Relaxed structures: Fm-3m Rb2S(111) on Fm-3m Rb2Se(111)

1 cell of Rb2S(111) on 1 of Rb2Se(111), with [01-1] along [10-1]; the film is strained by +3.6% and +3.6% in the plane and −3.0% along its normal. The learned potential PET-MAD placed the film on the substrate, for up to three pairs of terminations. DFT then relaxed up to 6 Å on each side of the interface, with the rest of the substrate held and the rest of the film rigid, and the same atoms of each slab alone.

The interface (18 Rb, 5 S and 4 Se atoms), relaxed in r2SCAN+rVV10:
27
Lattice="5.6517 0 0 -2.8258 4.8945 0 0 0 51.2" pbc="T T F"
Rb -0.002 3.27 6.685
Se -0.003 0.01 7.857
Rb 2.827 1.638 9.064
Rb 0 0 11.36
Se 2.826 1.632 12.513
Rb 0 3.263 13.667
Rb 2.826 1.632 15.974
Se 0 3.263 17.128
Rb 0 0 18.282
Rb -0.013 3.252 20.584
Se 2.814 4.883 21.743
Rb 2.816 1.623 22.867
Rb 2.799 4.884 25.172
S 2.8 1.616 26.181
Rb -0.022 3.25 27.184
Rb 2.798 1.612 29.469
S -0.032 3.246 30.467
Rb 2.794 4.878 31.498
Rb -0.033 3.247 33.756
S 2.794 4.878 34.787
Rb 2.794 1.615 35.818
Rb 2.793 4.879 38.076
S 2.794 1.615 39.107
Rb -0.032 3.247 40.138
Rb 2.789 1.616 42.397
S -0.042 3.248 43.467
Rb 2.787 4.877 44.515

The strained slab of Fm-3m Rb2S(111) alone (10 Rb and 5 S atoms), relaxed in r2SCAN+rVV10:
15
Lattice="5.6517 0 0 -2.8258 4.8945 0 0 0 33.6" pbc="T T F"
Rb 2.792 4.886 7.084
S 2.788 1.615 8.136
Rb -0.034 3.239 9.192
Rb 2.802 1.614 11.464
S -0.032 3.246 12.468
Rb 2.794 4.878 13.499
Rb -0.033 3.247 15.757
S 2.794 4.878 16.788
Rb 2.794 1.615 17.819
Rb 2.793 4.879 20.077
S 2.794 1.615 21.108
Rb -0.032 3.247 22.139
Rb 2.789 1.616 24.398
S -0.042 3.248 25.467
Rb 2.787 4.877 26.516
